Relaxed structures: R-3c AlF3(10-14) on Amm2 BaTiO3(010)

2 cells of AlF3(10-14) on 3 of BaTiO3(010), with [20-2-1] along [10-1]; the film is strained by +2.0% and −0.1% in the plane and −0.7% along its normal. The learned potential PET-MAD placed the film on the substrate, for up to three pairs of terminations. DFT then relaxed up to 6 Å on each side of the interface, with the rest of the substrate held and the rest of the film rigid, and the same atoms of each slab alone.

The strained slab of R-3c AlF3(10-14) alone (32 Al and 96 F atoms), relaxed in r2SCAN+rVV10:
128
Lattice="3.9716 5.6833 0 -7.9432 5.6833 0 0 0 33.6" pbc="T T F"
F -3.552 4.351 6.729
F -0.496 6.484 6.727
F 0.214 1.574 6.819
F -4.315 9.131 6.827
Al -2.928 4.16 8.232
Al -6.939 7.012 8.238
Al -0.908 6.98 8.233
Al -4.848 9.78 8.24
F 1.658 3.007 8.305
F -2.304 5.844 8.345
F -3.504 10.973 8.338
F 0.456 8.143 8.373
F -1.453 3.601 9.083
F 2.069 5.318 9.073
F -5.448 6.459 9.076
F -1.929 8.184 9.084
F -3.933 4.524 9.642
F -0.247 6.133 9.644
F 0.06 1.663 9.687
F -4.244 8.984 9.692
F -2.231 1.692 10.646
Al -0.86 2.855 10.638
F -6.207 4.537 10.65
Al -4.836 5.701 10.626
Al 1.165 5.672 10.625
Al -2.813 8.516 10.642
F 0.538 3.984 10.666
F -3.438 6.827 10.66
F -1.828 4.024 11.596
F 2.581 5.15 11.599
F -5.797 6.866 11.599
F -1.388 7.998 11.601
F -0.209 2.068 12.135
F -4.177 4.906 12.123
F 0.206 6.049 12.12
F -3.753 8.889 12.143
F -3.349 2.68 13.118
F 1.826 3.23 13.101
Al -2.752 4.378 13.105
F -7.32 5.522 13.118
F -2.146 6.071 13.101
Al -6.723 7.22 13.105
Al -0.764 7.222 13.108
Al -4.735 10.063 13.108
F -1.334 3.865 14.101
F 2.253 5.549 14.098
F -5.306 6.706 14.101
F -1.718 8.39 14.098
F 0.287 1.913 14.597
F -3.685 4.755 14.597
F -0.124 6.442 14.598
F -4.095 9.284 14.598
F -2.064 1.926 15.577
Al -0.682 3.076 15.584
F 0.705 4.218 15.595
F -6.035 4.767 15.577
Al -4.654 5.918 15.584
Al 1.302 5.916 15.582
F -3.267 7.06 15.595
Al -2.67 8.757 15.582
F -1.637 4.245 16.574
F 2.719 5.403 16.578
F -5.608 7.087 16.574
F -1.253 8.244 16.578
F -0.042 2.297 17.074
F -4.014 5.139 17.074
F 0.369 6.293 17.073
F -3.603 9.134 17.073
F -3.185 2.914 18.071
F 1.99 3.464 18.053
Al -2.588 4.612 18.058
F -7.157 5.756 18.071
F -1.982 6.305 18.053
Al -6.56 7.454 18.058
Al -0.6 7.456 18.06
Al -4.572 10.297 18.06
F -1.171 4.099 19.054
F 2.417 5.783 19.05
F -5.142 6.941 19.054
F -1.555 8.624 19.05
F 0.45 2.147 19.549
F -3.521 4.989 19.549
F 0.04 6.677 19.551
F -3.932 9.518 19.551
F -1.9 2.16 20.529
Al -0.518 3.311 20.536
F 0.868 4.452 20.547
F -5.872 5.002 20.529
Al 1.465 6.15 20.534
Al -4.49 6.152 20.536
F -3.103 7.294 20.547
Al -2.506 8.992 20.534
F -1.487 4.474 21.529
F 2.886 5.62 21.527
F -5.458 7.316 21.529
F -1.086 8.462 21.527
F 0.53 6.495 22.047
F -3.442 9.336 22.047
F 0.097 2.526 22.051
F -3.874 5.367 22.051
F -3.029 3.143 22.995
F 2.137 3.698 22.983
Al -2.444 4.844 23.015
F -7.001 5.984 22.995
F -1.835 6.54 22.983
Al -6.416 7.686 23.015
Al -0.435 7.668 23.016
Al -4.407 10.51 23.016
F -1.036 4.381 24.013
F 2.641 6.012 24.013
F -5.008 7.223 24.013
F -1.331 8.854 24.013
F 0.645 2.335 24.573
F -3.326 5.177 24.573
F 0.162 6.913 24.563
F -3.809 9.754 24.563
F -1.746 2.383 25.28
F 1.015 4.678 25.296
F -5.718 5.224 25.28
F -2.956 7.52 25.296
Al -0.376 3.538 25.425
Al -4.348 6.38 25.425
Al 1.63 6.366 25.426
Al -2.342 9.207 25.426
F -0.723 3.973 26.977
F 2.13 6.207 26.984
F -4.695 6.815 26.977
F -1.841 9.048 26.984

The interface (32 Al, 21 Ba, 96 F, 63 O and 21 Ti atoms), relaxed in r2SCAN+rVV10:
233
Lattice="3.9716 5.6833 0 -7.9432 5.6833 0 0 0 53.76" pbc="T T F"
O -5.959 7.101 6.698
O -1.988 7.101 6.698
O 1.984 7.101 6.698
Ba 0.003 0.006 7.757
Ba -3.968 5.689 7.757
Ba 0.003 5.689 7.757
Ti -1.976 2.628 7.94
O -3.977 3.015 7.855
O -0.005 3.015 7.855
Ti -5.948 8.311 7.94
Ti -1.976 8.311 7.94
O -3.977 8.698 7.855
O -5.961 4.432 9.241
O -1.989 4.432 9.241
O 1.982 4.432 9.241
O -1.985 1.513 9.36
O -5.957 7.196 9.36
O -1.985 7.196 9.36
O -0.003 0.065 10.69
Ba -3.969 2.854 10.74
Ba 0.003 2.854 10.74
Ti -5.951 5.599 10.687
Ti -1.98 5.599 10.687
Ti 1.992 5.599 10.687
O -3.975 5.748 10.69
O -0.003 5.748 10.69
Ba -3.969 8.537 10.74
O -5.957 4.354 12.104
O -1.986 4.354 12.104
O 1.986 4.354 12.104
O -1.986 1.513 12.15
O -5.957 7.196 12.15
O -1.986 7.196 12.15
Ba 0 0.007 13.544
Ti -1.986 2.783 13.544
O -3.972 2.919 13.544
O 0 2.919 13.544
Ba -3.972 5.691 13.544
Ba 0 5.691 13.544
Ti -5.957 8.466 13.544
Ti -1.986 8.466 13.544
O -3.972 8.603 13.544
O -1.986 1.513 14.938
O -5.957 7.196 14.938
O -1.986 7.196 14.938
O -5.957 4.354 14.984
O -1.986 4.354 14.984
O 1.986 4.354 14.984
O 0 0.078 16.378
Ba -3.972 2.849 16.378
Ba 0 2.849 16.378
Ti -5.957 5.625 16.378
Ti -1.986 5.625 16.378
Ti 1.986 5.625 16.378
O -3.972 5.761 16.378
O 0 5.761 16.378
Ba -3.972 8.532 16.378
O -1.986 1.513 17.819
O -5.957 4.354 17.772
O -1.986 4.354 17.772
O 1.986 4.354 17.772
O -5.957 7.196 17.819
O -1.986 7.196 17.819
Ba 0 0.007 19.213
Ti -1.986 2.783 19.213
O -3.972 2.919 19.213
O 0 2.919 19.213
Ba -3.972 5.691 19.213
Ba 0 5.691 19.213
Ti -5.957 8.466 19.213
Ti -1.986 8.466 19.213
O -3.972 8.603 19.213
O -1.987 1.523 20.611
O -5.97 7.226 20.607
O -1.981 7.193 20.575
O -5.976 4.352 20.654
O -1.978 4.354 20.661
O 1.987 4.358 20.698
Ba -3.97 2.861 22.022
Ti -5.933 5.604 22.047
Ti -1.958 5.641 22.049
O -3.986 5.762 22.014
Ba -3.961 8.541 22.038
O -0.032 0.105 22.063
Ba -0.005 2.862 22.064
Ti 2.025 5.612 22.069
O -0.002 5.764 22.054
O -5.974 4.445 23.442
O -1.991 7.206 23.361
O -1.983 1.529 23.515
O -1.968 4.386 23.481
O 1.995 4.412 23.547
O -5.957 7.163 23.53
O -3.958 3.047 24.763
Ba -3.946 5.707 24.849
Ti -5.93 8.399 24.85
O -3.978 8.687 24.766
Ti -2.104 2.744 24.864
O 0.077 2.927 24.939
Ba -0.055 5.692 24.855
Ti -2.026 8.375 24.864
Ba 0.013 0.083 24.995
O -1.906 7.122 25.998
O 1.651 7.218 26.215
O -5.736 7.429 26.399
F -2.264 9.825 26.482
F -1.656 4.196 26.553
F -4.025 5.542 27.259
F 2.941 5.444 27.366
F 0.396 5.263 27.544
Al 1.659 6.622 27.908
F -3.599 8.183 27.852
Al -4.902 6.869 27.958
Al -0.822 4.078 28.09
Al -2.807 9.723 28.164
F -1.403 2.454 28.333
F -6.317 5.736 28.288
F 0.185 7.409 28.923
F -1.721 5.09 29.141
F -5.633 7.949 29.226
F -1.555 9.168 29.245
F 0.352 3.597 29.303
F -4.035 10.041 29.364
F -4.012 6.183 29.475
F 2.085 6.111 29.575
F 0.459 1.015 30.406
F -3.304 3.771 30.448
Al -0.579 8.188 30.445
Al 1.237 2.628 30.587
Al -2.786 5.493 30.555
F -1.953 7.074 30.553
Al 3.248 5.375 30.686
F 1.987 4.176 30.987
F 0.354 7.137 31.571
F -0.094 3.024 31.694
F -3.627 10.05 31.684
F -3.969 5.846 31.792
F -1.633 4.979 31.913
F -5.65 7.699 31.929
F -1.357 9.04 31.949
F 2.672 6.28 32.119
F -2.116 2.771 33.125
Al -0.729 3.913 33.115
F 0.652 5.063 33.107
F -6.088 5.613 33.125
Al -4.701 6.755 33.115
Al 1.258 6.757 33.112
F -3.319 7.905 33.107
Al -2.713 9.598 33.112
F 0.225 2.744 34.105
F -3.746 5.586 34.105
F -0.159 7.27 34.108
F -4.13 10.111 34.108
F -1.369 4.692 34.605
F 2.191 6.38 34.604
F -5.341 7.534 34.605
F -1.78 9.222 34.604
Al 1.177 2.377 35.588
F -3.401 3.526 35.583
F 1.773 4.075 35.601
Al -2.795 5.219 35.588
Al 3.16 5.217 35.591
F -7.373 6.367 35.583
F -2.198 6.917 35.601
Al -0.811 8.058 35.591
F -0.241 2.89 36.584
F -4.212 5.732 36.584
F 0.143 6.89 36.581
F -3.828 9.731 36.581
F -1.862 4.842 37.08
F 2.52 5.996 37.081
F -5.833 7.684 37.08
F -1.451 8.838 37.081
F -2.28 2.537 38.078
Al -0.893 3.679 38.067
F 0.489 4.829 38.059
F -6.251 5.379 38.078
Al -4.865 6.52 38.067
Al 1.095 6.523 38.064
F -3.483 7.671 38.059
Al -2.877 9.364 38.064
F 0.062 2.51 39.057
F -3.91 5.352 39.057
F -0.322 7.036 39.06
F -4.294 9.877 39.06
F -1.533 4.458 39.557
F 2.028 6.146 39.556
F -5.505 7.3 39.557
F -1.944 8.988 39.556
Al 1.013 2.143 40.541
F -3.565 3.291 40.536
Al -2.959 4.985 40.541
Al 2.997 4.982 40.543
F -7.536 6.133 40.536
Al -0.975 7.824 40.543
F 1.61 3.841 40.554
F -2.362 6.683 40.554
F -0.412 2.659 41.54
F -4.383 5.5 41.54
F -0.006 6.655 41.53
F -3.978 9.497 41.53
F -2.029 4.631 42.052
F 2.367 5.761 42.052
F -6.001 7.472 42.052
F -1.605 8.602 42.052
F -2.446 2.3 43.008
Al -1.069 3.459 43.024
F 0.327 4.587 42.992
F -6.418 5.142 43.008
Al -5.041 6.301 43.024
Al 0.942 6.28 43.023
F -3.644 7.428 42.992
Al -3.029 9.122 43.023
F -0.178 2.291 44.041
F -4.15 5.133 44.041
F -0.484 6.744 43.998
F -4.455 9.586 43.998
F -1.678 4.217 44.565
F 1.826 5.947 44.581
F -5.649 7.058 44.565
F -2.145 8.789 44.581
F -3.75 3.078 45.294
F 1.429 3.63 45.322
F -7.722 5.919 45.294
F -2.542 6.472 45.322
Al 0.851 1.928 45.448
Al 2.847 4.734 45.424
Al -3.121 4.769 45.448
Al -1.124 7.576 45.424
F -0.691 7.048 46.919
F -4.663 9.889 46.919
F 0.482 2.025 47.044
F -3.489 4.866 47.044

The strained slab of R-3c AlF3(10-14) alone (32 Al and 96 F atoms), relaxed in r2SCAN+rVV10:
128
Lattice="3.9716 5.6833 0 -7.9432 5.6833 0 0 0 33.6" pbc="T T F"
F 2.07 6.764 6.696
F -1.074 4.766 6.754
F -5.098 7.671 6.788
F -1.716 9.523 6.779
Al -0.597 4.166 8.205
Al -4.579 7.021 8.205
Al 1.44 6.962 8.195
Al -2.493 9.789 8.202
F -1.945 2.983 8.32
F 0.821 5.274 8.309
F -5.922 5.825 8.29
F -3.148 8.114 8.286
F 0.429 2.954 9.049
F -3.557 5.801 9.048
F -3.982 10.35 9.042
F -0.031 7.52 9.054
F -1.238 4.987 9.635
F 2.443 6.603 9.61
F -5.198 7.821 9.651
F -1.546 9.462 9.652
Al 1.319 2.611 10.604
F -3.233 3.749 10.618
F 1.948 4.297 10.63
Al 3.345 5.423 10.593
Al -2.657 5.453 10.6
F -7.202 6.59 10.614
F -2.033 7.142 10.634
Al -0.633 8.269 10.607
F -0.103 3.133 11.566
F -4.074 5.975 11.568
F 0.333 7.101 11.566
F -3.636 9.943 11.566
F -1.706 5.074 12.097
F 2.685 6.22 12.089
F -5.679 7.92 12.105
F -1.281 9.057 12.106
F -2.115 2.761 13.086
Al -0.728 3.903 13.076
F 0.654 5.054 13.068
F -6.087 5.603 13.086
Al -4.7 6.745 13.076
Al 1.26 6.747 13.073
F -3.318 7.895 13.068
Al -2.712 9.588 13.073
F 0.226 2.735 14.066
F -3.745 5.576 14.066
F -0.158 7.26 14.069
F -4.129 10.102 14.069
F -1.368 4.682 14.566
F 2.193 6.37 14.565
F -5.34 7.524 14.566
F -1.779 9.212 14.565
Al 1.178 2.367 15.549
F -3.4 3.516 15.545
Al -2.794 5.209 15.549
F -7.371 6.357 15.545
F 1.775 4.065 15.563
Al 3.162 5.207 15.552
F -2.197 6.907 15.563
Al -0.81 8.048 15.552
F -0.239 2.881 16.545
F -4.211 5.722 16.545
F 0.145 6.88 16.542
F -3.827 9.722 16.542
F -1.861 4.832 17.041
F 2.522 5.986 17.042
F -5.832 7.674 17.041
F -1.45 8.828 17.042
F -2.279 2.527 18.039
Al -0.892 3.669 18.028
F 0.49 4.819 18.021
F -6.25 5.369 18.039
Al -4.863 6.511 18.028
Al 1.096 6.513 18.026
F -3.482 7.661 18.021
Al -2.875 9.354 18.026
F 0.063 2.5 19.018
F -3.909 5.342 19.018
F -0.321 7.026 19.022
F -4.293 9.868 19.022
F -1.532 4.448 19.518
F 2.029 6.136 19.517
F -5.503 7.29 19.518
F -1.942 8.978 19.517
Al 1.014 2.133 20.502
F -3.563 3.282 20.497
F 1.611 3.831 20.515
Al -2.957 4.975 20.502
Al 2.998 4.973 20.504
F -7.535 6.123 20.497
F -2.36 6.673 20.515
Al -0.974 7.814 20.504
F -0.41 2.649 21.502
F -4.382 5.49 21.502
F -0.005 6.645 21.491
F -3.977 9.487 21.491
F -2.028 4.621 22.013
F 2.368 5.751 22.014
F -5.999 7.463 22.013
F -1.603 8.592 22.014
F -2.445 2.291 22.969
Al -1.068 3.45 22.986
F 0.329 4.577 22.953
F -6.416 5.132 22.969
Al -5.04 6.291 22.986
Al 0.944 6.27 22.984
F -3.643 7.418 22.953
Al -3.028 9.112 22.984
F -0.177 2.281 24.002
F -4.149 5.123 24.002
F -0.482 6.734 23.959
F -4.454 9.576 23.959
F -1.676 4.207 24.526
F 1.828 5.937 24.542
F -5.648 7.049 24.526
F -2.144 8.779 24.542
F -3.749 3.068 25.255
F 1.431 3.62 25.283
F -7.721 5.909 25.255
F -2.541 6.462 25.283
Al 0.852 1.918 25.409
Al 2.849 4.725 25.385
Al -3.119 4.76 25.409
Al -1.123 7.566 25.385
F -0.69 7.038 26.88
F -4.661 9.879 26.88
F 0.483 2.015 27.005
F -3.488 4.856 27.005

The interface (32 Al, 21 Ba, 96 F, 63 O and 21 Ti atoms), relaxed in r2SCAN+rVV10:
233
Lattice="3.9716 5.6833 0 -7.9432 5.6833 0 0 0 53.76" pbc="T T F"
O -5.959 7.101 6.718
O -1.988 7.101 6.718
O 1.984 7.101 6.718
Ba 0.003 0.006 7.778
Ba -3.968 5.689 7.778
Ba 0.003 5.689 7.778
O -3.977 3.015 7.875
O -0.005 3.015 7.875
O -3.977 8.698 7.875
Ti -1.976 2.628 7.961
Ti -5.948 8.311 7.961
Ti -1.976 8.311 7.961
O -5.961 4.432 9.262
O -1.989 4.432 9.262
O 1.982 4.432 9.262
O -1.985 1.513 9.381
O -5.957 7.196 9.381
O -1.985 7.196 9.381
O -0.003 0.065 10.711
Ti -5.951 5.599 10.707
Ti -1.98 5.599 10.707
Ti 1.992 5.599 10.707
O -3.975 5.748 10.711
O -0.003 5.748 10.711
Ba -3.969 2.854 10.761
Ba 0.003 2.854 10.761
Ba -3.969 8.537 10.761
O -5.957 4.354 12.125
O -1.986 4.354 12.125
O 1.986 4.354 12.125
O -1.986 1.513 12.171
O -5.957 7.196 12.171
O -1.986 7.196 12.171
Ba 0 0.007 13.565
Ti -1.986 2.783 13.565
O -3.972 2.919 13.565
O 0 2.919 13.565
Ba -3.972 5.691 13.565
Ba 0 5.691 13.565
Ti -5.957 8.466 13.565
Ti -1.986 8.466 13.565
O -3.972 8.603 13.565
O -1.986 1.513 14.959
O -5.957 4.354 15.005
O -1.986 4.354 15.005
O 1.986 4.354 15.005
O -5.957 7.196 14.959
O -1.986 7.196 14.959
O 0 0.078 16.399
Ba -3.972 2.849 16.399
Ba 0 2.849 16.399
Ti -5.957 5.625 16.399
Ti -1.986 5.625 16.399
Ti 1.986 5.625 16.399
O -3.972 5.761 16.399
O 0 5.761 16.399
Ba -3.972 8.532 16.399
O -1.986 1.513 17.839
O -5.957 4.354 17.793
O -1.986 4.354 17.793
O 1.986 4.354 17.793
O -5.957 7.196 17.839
O -1.986 7.196 17.839
Ba 0 0.007 19.233
Ti -1.986 2.783 19.233
O -3.972 2.919 19.233
O 0 2.919 19.233
Ba -3.972 5.691 19.233
Ba 0 5.691 19.233
Ti -5.957 8.466 19.233
Ti -1.986 8.466 19.233
O -3.972 8.603 19.233
O -1.977 1.512 20.646
O -5.965 7.225 20.629
O -1.974 7.192 20.589
O -1.966 4.348 20.686
O -5.97 4.352 20.674
O 1.995 4.356 20.723
Ba -3.978 2.859 22.048
O -3.954 5.758 22.04
Ba -3.972 8.537 22.045
O 0.008 0.1 22.093
Ba -0.03 2.873 22.073
Ti -6.006 5.6 22.069
Ti -2.048 5.643 22.093
Ti 1.955 5.626 22.072
O 0.059 5.767 22.09
O -1.984 7.214 23.348
O -5.961 4.432 23.459
O -1.966 4.404 23.513
O -1.933 1.5 23.579
O 2.005 4.417 23.588
O -5.963 7.146 23.553
O -3.968 8.702 24.74
O -3.913 2.952 24.75
Ti -5.953 8.448 24.81
Ti -2.07 2.725 24.921
O 0.065 2.949 24.898
Ba -4.005 5.641 24.919
Ba -0.043 5.727 24.894
Ti -2.072 8.348 24.88
Ba 0.001 0.109 24.976
O -2.065 7.032 25.936
O -2.138 1.544 26.381
O -5.755 7.625 26.427
F -1.697 4.303 26.498
F -2.386 9.906 26.491
F -4.095 5.732 27.337
F -0.365 8.432 27.301
F 0.023 5.7 27.668
Al -5.019 7.064 27.994
Al 0.855 7.42 27.951
F -3.62 8.307 27.981
Al -1.191 4.479 28.165
F -6.479 5.932 28.195
Al -2.855 9.874 28.19
F -2.267 3.189 28.584
F 0.021 3.592 29.059
F 2.039 6.508 29.128
F -4.273 10.371 29.144
F -5.816 8.161 29.246
F -1.89 5.497 29.369
F -4.304 6.346 29.532
F -0.206 7.489 29.46
F -1.774 9.532 29.463
F 0.24 1.287 30.406
Al 0.952 2.926 30.52
Al 2.935 5.725 30.494
F -3.605 4.07 30.657
F 1.612 4.567 30.676
Al -3.088 5.807 30.679
F -2.428 7.484 30.74
Al -0.954 8.522 30.687
F -0.382 3.433 31.639
F -4.005 10.388 31.642
F -4.355 6.178 31.829
F -0.121 7.46 31.798
F 2.235 6.619 31.948
F -5.956 8.126 31.947
F -1.961 5.362 32.038
F -1.677 9.451 32.078
Al -1.06 4.257 33.143
F 0.322 5.407 33.136
Al -5.032 7.098 33.143
Al 0.928 7.101 33.14
F -3.65 8.249 33.136
Al -3.044 9.942 33.14
F -2.447 3.115 33.154
F -6.418 5.957 33.154
F -0.105 3.088 34.133
F -4.077 5.93 34.133
F -0.489 7.614 34.136
F -4.461 10.455 34.136
F -1.7 5.036 34.633
F 1.861 6.724 34.632
F -5.672 7.878 34.633
F -2.111 9.566 34.632
F 0.24 1.028 35.612
Al 0.846 2.721 35.617
F -3.732 3.87 35.612
F 1.443 4.419 35.63
Al -3.125 5.563 35.617
Al 2.83 5.561 35.619
F -2.529 7.261 35.63
Al -1.142 8.402 35.619
F -0.571 3.234 36.613
F -4.543 6.076 36.613
F -0.187 7.234 36.609
F -4.159 10.075 36.609
F -2.192 5.186 37.108
F 2.19 6.34 37.109
F -6.164 8.028 37.108
F -1.782 9.181 37.109
F -2.611 2.881 38.106
Al -1.224 4.023 38.095
F 0.158 5.173 38.088
F -6.582 5.723 38.106
Al -5.195 6.864 38.095
Al 0.764 6.867 38.093
F -3.813 8.015 38.088
Al -3.207 9.708 38.093
F -0.269 2.854 39.085
F -4.241 5.696 39.085
F -0.653 7.38 39.089
F -4.625 10.221 39.089
F -1.864 4.802 39.586
F 1.697 6.49 39.584
F -5.835 7.644 39.586
F -2.274 9.331 39.584
F 0.076 0.794 40.564
Al 0.683 2.487 40.569
F -3.895 3.635 40.564
F 1.279 4.185 40.582
Al -3.289 5.329 40.569
Al 2.666 5.326 40.572
F -2.692 7.027 40.582
Al -1.305 8.168 40.572
F -0.738 3.012 41.572
F -4.709 5.854 41.572
F -0.322 7.016 41.558
F -4.294 9.858 41.558
F -2.337 4.977 42.069
F 2.039 6.087 42.089
F -6.309 7.819 42.069
F -1.932 8.928 42.089
F -2.771 2.656 43.035
F 0.012 4.935 43.031
F -6.742 5.497 43.035
F -3.959 7.777 43.031
Al -1.388 3.809 43.056
Al 0.624 6.632 43.053
Al -5.359 6.651 43.056
Al -3.348 9.473 43.053
F -0.484 2.636 44.039
F -4.456 5.478 44.039
F -0.781 7.072 44.046
F -4.753 9.913 44.046
F -1.991 4.566 44.587
F 1.513 6.322 44.605
F -5.963 7.408 44.587
F -2.459 9.164 44.605
F -0.08 0.585 45.295
F -4.051 3.426 45.295
F 1.127 3.972 45.328
F -2.845 6.814 45.328
Al 2.526 5.107 45.446
Al -1.446 7.948 45.446
Al 0.523 2.282 45.456
Al -3.449 5.124 45.456
F 0.076 2.415 47.028
F 2.86 4.722 47.019
F -3.895 5.256 47.028
F -1.112 7.564 47.019

The strained slab of R-3c AlF3(10-14) alone (32 Al and 96 F atoms), relaxed in r2SCAN+rVV10:
128
Lattice="3.9716 5.6833 0 -7.9432 5.6833 0 0 0 33.6" pbc="T T F"
F -5.342 7.886 6.742
F -2.237 9.947 6.721
F -1.461 5.16 6.801
F 1.93 7.035 6.808
Al -0.948 4.522 8.224
Al -4.902 7.337 8.223
Al 1.139 7.292 8.224
Al -2.872 10.146 8.219
F -2.292 3.328 8.316
F 0.485 5.615 8.303
F -3.497 8.462 8.332
F -6.259 6.166 8.356
F 0.074 3.302 9.065
F -3.88 6.13 9.072
F -0.352 7.851 9.065
F -4.345 10.708 9.075
F -5.552 8.176 9.642
F -1.868 9.784 9.632
F -1.564 5.323 9.672
F 2.082 6.963 9.676
F 0.401 1.253 10.64
Al 0.978 2.956 10.618
F -3.567 4.09 10.638
Al -2.99 5.793 10.628
Al 3.002 5.773 10.63
Al -0.965 8.607 10.616
F 1.605 4.644 10.656
F -2.362 7.481 10.652
F -0.441 3.479 11.587
F -4.41 6.319 11.589
F 0.001 7.445 11.588
F -3.976 10.287 11.59
F -2.047 5.42 12.129
F 2.354 6.562 12.128
F -6.009 8.259 12.113
F -1.625 9.4 12.113
F -2.452 3.104 13.11
Al -1.066 4.246 13.1
F 0.316 5.396 13.092
F -6.424 5.946 13.11
Al -5.037 7.088 13.1
Al 0.922 7.09 13.097
F -3.655 8.238 13.092
Al -3.049 9.931 13.097
F -0.111 3.077 14.09
F -4.082 5.919 14.09
F -0.495 7.603 14.093
F -4.466 10.445 14.093
F -1.706 5.025 14.59
F 1.855 6.713 14.589
F -5.677 7.867 14.59
F -2.116 9.555 14.589
F 0.234 1.017 15.568
Al 0.841 2.71 15.573
F -3.737 3.859 15.568
F 1.437 4.408 15.586
Al 2.824 5.55 15.576
Al -3.131 5.552 15.573
F -2.534 7.25 15.586
Al -1.147 8.391 15.576
F -0.577 3.223 16.569
F -4.548 6.065 16.569
F -0.193 7.223 16.566
F -4.164 10.064 16.566
F -2.198 5.175 17.065
F 2.184 6.329 17.066
F -6.17 8.017 17.065
F -1.787 9.171 17.066
F 0.153 5.162 18.044
Al 0.759 6.856 18.049
F -3.819 8.004 18.044
Al -3.213 9.697 18.049
F -2.616 2.87 18.063
Al -1.229 4.012 18.052
F -6.588 5.712 18.063
Al -5.201 6.854 18.052
F -0.274 2.843 19.042
F -4.246 5.685 19.042
F -0.659 7.369 19.045
F -4.63 10.21 19.045
F -1.869 4.791 19.542
F 1.692 6.479 19.541
F -5.841 7.633 19.542
F -2.28 9.321 19.541
F 0.071 0.783 20.521
Al 0.677 2.476 20.526
F -3.901 3.625 20.521
F 1.274 4.174 20.539
Al -3.295 5.318 20.526
Al 2.661 5.316 20.528
F -2.698 7.016 20.539
Al -1.311 8.157 20.528
F -0.743 3.001 21.528
F -4.715 5.843 21.528
F -0.328 7.005 21.515
F -4.299 9.847 21.515
F -2.343 4.966 22.026
F 2.034 6.076 22.046
F -6.314 7.808 22.026
F -1.938 8.917 22.046
F -2.776 2.645 22.992
Al -1.393 3.798 23.012
F 0.007 4.924 22.988
F -6.748 5.486 22.992
Al -5.365 6.64 23.012
Al 0.618 6.621 23.01
F -3.965 7.766 22.988
Al -3.353 9.462 23.01
F -0.489 2.626 23.996
F -4.461 5.467 23.996
F -0.787 7.061 24.003
F -4.758 9.902 24.003
F -1.996 4.556 24.544
F -5.968 7.397 24.544
F 1.507 6.311 24.562
F -2.464 9.153 24.562
F -0.085 0.574 25.251
F -4.057 3.416 25.251
F 1.121 3.962 25.284
F -2.85 6.803 25.284
Al 0.518 2.271 25.413
Al -3.454 5.113 25.413
Al 2.52 5.096 25.403
Al -1.451 7.938 25.403
F 0.071 2.404 26.985
F 2.854 4.711 26.976
F -3.901 5.246 26.985
F -1.117 7.553 26.976
